Relaxed structures: Fm-3m LiF(100) on Fm-3m KF(100)

9 cells of LiF(100) on 5 of KF(100), with [01-1] along [01-3]; the film is strained by −0.8% and −0.8% in the plane and +0.8% along its normal. The learned potential PET-MAD placed the film on the substrate, for up to three pairs of terminations. DFT then relaxed up to 6 Å on each side of the interface, with the rest of the substrate held and the rest of the film rigid, and the same atoms of each slab alone.

The interface (116 F, 35 K and 81 Li atoms), relaxed in r2SCAN+rVV10:
232
Lattice="3.7311 7.4622 0 -7.4622 3.7311 0 0 0 48" pbc="T T F"
K 0 0 6.695
F -1.866 1.864 6.717
K -3.731 3.731 6.695
K 0 3.731 6.695
F -5.597 5.595 6.717
F -1.866 5.595 6.717
F 1.865 5.595 6.717
K -3.731 7.462 6.695
K 0 7.462 6.695
F -1.866 9.326 6.717
F 0.004 0.005 9.328
K -1.857 1.873 9.341
F -3.728 3.736 9.328
F 0.004 3.737 9.328
K -5.588 5.604 9.341
K -1.857 5.604 9.341
K 1.875 5.604 9.341
F -3.728 7.468 9.328
F 0.004 7.468 9.328
K -1.857 9.335 9.341
K 0 0 11.985
F -1.866 1.866 11.985
K -3.731 3.731 11.985
K 0 3.731 11.985
F -5.597 5.597 11.985
F -1.866 5.597 11.985
F 1.866 5.597 11.985
K -3.731 7.462 11.985
K 0 7.462 11.985
F -1.866 9.328 11.985
F 0 0 14.623
K -1.866 1.866 14.623
F -3.731 3.731 14.623
F 0 3.731 14.623
K -5.597 5.597 14.623
K -1.866 5.597 14.623
K 1.866 5.597 14.623
F -3.731 7.462 14.623
F 0 7.462 14.623
K -1.866 9.328 14.623
K 0 0 17.261
F -1.866 1.866 17.261
K -3.731 3.731 17.261
K 0 3.731 17.261
F -5.597 5.597 17.261
F -1.866 5.597 17.261
F 1.866 5.597 17.261
K -3.731 7.462 17.261
K 0 7.462 17.261
F -1.866 9.328 17.261
K -1.843 9.336 19.84
F -3.704 3.73 19.937
F -7.435 3.759 19.941
K -1.84 5.588 19.866
K 1.884 5.595 19.877
F -3.715 7.46 19.878
F 0.027 7.466 19.876
K -1.852 1.852 19.972
F 0.016 3.697 19.963
K -5.557 5.604 19.976
F -1.903 5.57 22.425
F 1.886 5.613 22.437
F -1.742 9.346 22.373
K -0.012 7.409 22.495
K -3.628 7.538 22.492
K -3.673 3.713 22.606
K 0.018 3.788 22.628
K -3.642 11.112 22.59
F -1.775 1.705 22.798
F -5.498 5.732 22.792
Li -1.661 1.366 24.74
Li -5.402 6.051 24.723
F -3.458 6.814 25.144
F 0.239 8.061 25.148
F 0.218 1.827 25.166
F -2.247 3.154 25.214
F -4.721 4.264 25.189
F 1.484 4.274 25.192
F 2.777 6.806 25.177
Li -2.791 5 25.3
F -0.926 5.57 25.27
Li 0.951 6.157 25.28
F -2.262 9.283 25.315
Li -4.141 2.426 25.367
Li -6.586 3.687 25.423
Li -1.612 7.433 25.353
Li -4.132 8.666 25.357
Li -0.362 3.693 25.453
Li 0.252 1.826 27.231
Li -4.715 4.358 27.245
F -2.846 4.954 27.247
F 0.902 6.184 27.241
Li -3.52 6.787 27.24
Li 2.726 6.856 27.244
Li 0.306 8.055 27.235
F -1.608 1.224 27.291
F -4.095 2.452 27.265
Li -2.234 3.053 27.255
F -6.585 3.701 27.284
F -0.362 3.696 27.295
Li 1.52 4.269 27.252
Li -0.967 5.579 27.282
F -5.346 6.17 27.295
F -1.603 7.425 27.263
F -4.109 8.665 27.263
Li -2.239 9.281 27.297
Li -1.603 1.214 29.263
F 0.259 1.831 29.281
Li -4.091 2.454 29.273
F -2.231 3.083 29.27
Li -6.582 3.703 29.278
Li -0.36 3.691 29.28
F -4.71 4.314 29.269
F 1.503 4.322 29.271
Li -2.851 4.942 29.27
F -0.979 5.566 29.264
Li -5.342 6.179 29.263
Li 0.89 6.185 29.27
F -3.468 6.807 29.265
F 2.748 6.804 29.268
Li -1.605 7.427 29.27
F 0.259 8.047 29.264
Li -4.102 8.671 29.272
F -2.229 9.292 29.268
F -1.604 1.21 31.272
Li 0.261 1.832 31.272
F -4.091 2.454 31.272
Li -2.226 3.075 31.272
F -6.579 3.697 31.272
F -0.36 3.697 31.272
Li -4.713 4.319 31.272
Li 1.505 4.319 31.272
F -2.848 4.941 31.272
Li -0.982 5.563 31.272
F -5.335 6.185 31.272
F 0.883 6.185 31.272
Li -3.47 6.807 31.272
Li 2.749 6.807 31.272
F -1.604 7.428 31.272
Li 0.261 8.05 31.272
F -4.091 8.672 31.272
Li -2.226 9.294 31.272
Li -1.604 1.21 33.271
F 0.261 1.832 33.271
Li -4.091 2.454 33.271
F -2.226 3.075 33.271
Li -6.579 3.697 33.271
Li -0.36 3.697 33.271
F -4.713 4.319 33.271
F 1.505 4.319 33.271
Li -2.848 4.941 33.271
F -0.982 5.563 33.271
Li -5.335 6.185 33.271
Li 0.883 6.185 33.271
F -3.47 6.807 33.271
F 2.749 6.807 33.271
Li -1.604 7.428 33.271
F 0.261 8.05 33.271
Li -4.091 8.672 33.271
F -2.226 9.294 33.271
F -1.604 1.21 35.27
Li 0.261 1.832 35.27
F -4.091 2.454 35.27
Li -2.226 3.075 35.27
F -6.579 3.697 35.27
F -0.36 3.697 35.27
Li -4.713 4.319 35.27
Li 1.505 4.319 35.27
F -2.848 4.941 35.27
Li -0.982 5.563 35.27
F -5.335 6.185 35.27
F 0.883 6.185 35.27
Li -3.47 6.807 35.27
Li 2.749 6.807 35.27
F -1.604 7.428 35.27
Li 0.261 8.05 35.27
F -4.091 8.672 35.27
Li -2.226 9.294 35.27
Li -1.604 1.21 37.269
F 0.261 1.832 37.269
Li -4.091 2.454 37.269
F -2.226 3.075 37.269
Li -6.579 3.697 37.269
Li -0.36 3.697 37.269
F -4.713 4.319 37.269
F 1.505 4.319 37.269
Li -2.848 4.941 37.269
F -0.982 5.563 37.269
Li -5.335 6.185 37.269
Li 0.883 6.185 37.269
F -3.47 6.807 37.269
F 2.749 6.807 37.269
Li -1.604 7.428 37.269
F 0.261 8.05 37.269
Li -4.091 8.672 37.269
F -2.226 9.294 37.269
F -1.601 1.21 39.271
Li 0.265 1.833 39.281
F -4.089 2.454 39.271
Li -2.222 3.077 39.281
F -6.576 3.698 39.271
F -0.358 3.698 39.271
Li -4.709 4.32 39.281
Li 1.509 4.32 39.281
F -2.845 4.941 39.271
Li -0.978 5.564 39.281
F -5.333 6.185 39.271
F 0.886 6.185 39.271
Li -3.466 6.808 39.281
Li 2.753 6.808 39.281
F -1.601 7.429 39.271
Li 0.265 8.052 39.281
F -4.089 8.672 39.271
Li -2.222 9.295 39.281
Li -1.602 1.21 41.225
Li -4.089 2.453 41.225
Li -6.577 3.697 41.225
Li -0.358 3.697 41.225
Li -2.846 4.941 41.225
Li -5.333 6.184 41.225
Li 0.885 6.184 41.225
Li -1.602 7.428 41.225
Li -4.089 8.672 41.225
F 0.266 1.833 41.308
F -2.222 3.076 41.308
F -4.709 4.32 41.308
F 1.509 4.32 41.308
F -0.978 5.564 41.308
F -3.466 6.808 41.308
F 2.753 6.808 41.308
F 0.266 8.051 41.308
F -2.222 9.295 41.308

The strained slab of Fm-3m LiF(100) alone (81 F and 81 Li atoms), relaxed in r2SCAN+rVV10:
162
Lattice="3.7311 7.4622 0 -7.4622 3.7311 0 0 0 30.24" pbc="T T F"
F 0.27 1.831 7.098
F -2.217 3.075 7.098
F -4.704 4.319 7.098
F 1.514 4.319 7.098
F -0.973 5.563 7.098
F -3.461 6.806 7.098
F 2.758 6.806 7.098
F 0.27 8.05 7.098
F -2.217 9.294 7.098
Li -1.596 1.209 7.157
Li -4.083 2.453 7.157
Li -6.571 3.696 7.157
Li -0.352 3.696 7.157
Li -2.839 4.94 7.157
Li -5.327 6.184 7.157
Li 0.892 6.184 7.157
Li -1.596 7.427 7.157
Li -4.083 8.671 7.157
F -1.596 1.21 9.123
Li 0.269 1.831 9.11
F -4.083 2.453 9.123
Li -2.219 3.075 9.11
F -6.57 3.697 9.123
F -0.352 3.697 9.123
Li -4.706 4.318 9.11
Li 1.513 4.318 9.11
F -2.839 4.941 9.123
Li -0.975 5.562 9.11
F -5.327 6.184 9.123
F 0.892 6.184 9.123
Li -3.462 6.806 9.11
Li 2.756 6.806 9.11
F -1.595 7.428 9.123
Li 0.269 8.049 9.11
F -4.083 8.672 9.123
Li -2.219 9.293 9.11
Li -1.598 1.209 11.12
F 0.269 1.832 11.119
Li -4.085 2.453 11.12
F -2.218 3.075 11.119
Li -6.572 3.697 11.12
Li -0.354 3.697 11.12
F -4.706 4.319 11.119
F 1.513 4.319 11.119
Li -2.841 4.94 11.12
F -0.975 5.563 11.119
Li -5.329 6.184 11.12
Li 0.89 6.184 11.12
F -3.462 6.806 11.119
F 2.756 6.806 11.119
Li -1.598 7.428 11.12
F 0.269 8.05 11.119
Li -4.085 8.672 11.12
F -2.218 9.294 11.119
F -1.598 1.21 13.122
Li 0.268 1.832 13.122
F -4.085 2.454 13.122
Li -2.22 3.076 13.122
F -6.572 3.697 13.122
F -0.354 3.697 13.122
Li -4.707 4.319 13.122
Li 1.512 4.319 13.122
F -2.841 4.941 13.122
Li -0.976 5.563 13.122
F -5.329 6.185 13.122
F 0.89 6.185 13.122
Li -3.463 6.807 13.122
Li 2.755 6.807 13.122
F -1.598 7.429 13.122
Li 0.268 8.05 13.122
F -4.085 8.672 13.122
Li -2.22 9.294 13.122
Li -1.598 1.21 15.121
F 0.268 1.832 15.121
Li -4.085 2.454 15.121
F -2.22 3.076 15.121
Li -6.572 3.697 15.121
Li -0.354 3.697 15.121
F -4.707 4.319 15.121
F 1.512 4.319 15.121
Li -2.841 4.941 15.121
F -0.976 5.563 15.121
Li -5.329 6.185 15.121
Li 0.89 6.185 15.121
F -3.463 6.807 15.121
F 2.755 6.807 15.121
Li -1.598 7.429 15.121
F 0.268 8.05 15.121
Li -4.085 8.672 15.121
F -2.22 9.294 15.121
F -1.598 1.21 17.121
Li 0.268 1.832 17.121
F -4.085 2.454 17.121
Li -2.22 3.076 17.121
F -6.572 3.697 17.121
F -0.354 3.697 17.121
Li -4.707 4.319 17.121
Li 1.512 4.319 17.121
F -2.841 4.941 17.121
Li -0.976 5.563 17.121
F -5.329 6.185 17.121
F 0.89 6.185 17.121
Li -3.463 6.807 17.121
Li 2.755 6.807 17.121
F -1.598 7.429 17.121
Li 0.268 8.05 17.121
F -4.085 8.672 17.121
Li -2.22 9.294 17.121
Li -1.598 1.21 19.12
F 0.268 1.832 19.12
Li -4.085 2.454 19.12
F -2.22 3.076 19.12
Li -6.572 3.697 19.12
Li -0.354 3.697 19.12
F -4.707 4.319 19.12
F 1.512 4.319 19.12
Li -2.841 4.941 19.12
F -0.976 5.563 19.12
Li -5.329 6.185 19.12
Li 0.89 6.185 19.12
F -3.463 6.807 19.12
F 2.755 6.807 19.12
Li -1.598 7.429 19.12
F 0.268 8.05 19.12
Li -4.085 8.672 19.12
F -2.22 9.294 19.12
F -1.595 1.21 21.121
Li 0.272 1.833 21.131
F -4.082 2.454 21.121
Li -2.216 3.077 21.131
F -6.57 3.698 21.121
F -0.351 3.698 21.121
Li -4.703 4.321 21.131
Li 1.515 4.321 21.131
F -2.839 4.941 21.121
Li -0.972 5.564 21.131
F -5.326 6.185 21.121
F 0.892 6.185 21.121
Li -3.459 6.808 21.131
Li 2.759 6.808 21.131
F -1.595 7.429 21.121
Li 0.272 8.052 21.131
F -4.082 8.672 21.121
Li -2.216 9.295 21.131
Li -1.596 1.21 23.076
Li -4.083 2.454 23.076
Li -6.57 3.697 23.076
Li -0.352 3.697 23.076
Li -2.839 4.941 23.076
Li -5.327 6.185 23.076
Li 0.892 6.185 23.076
Li -1.595 7.428 23.076
Li -4.083 8.672 23.076
F 0.272 1.833 23.158
F -2.215 3.076 23.158
F -4.703 4.32 23.158
F 1.516 4.32 23.158
F -0.972 5.564 23.158
F -3.459 6.808 23.158
F 2.759 6.808 23.158
F 0.272 8.051 23.158
F -2.215 9.295 23.158
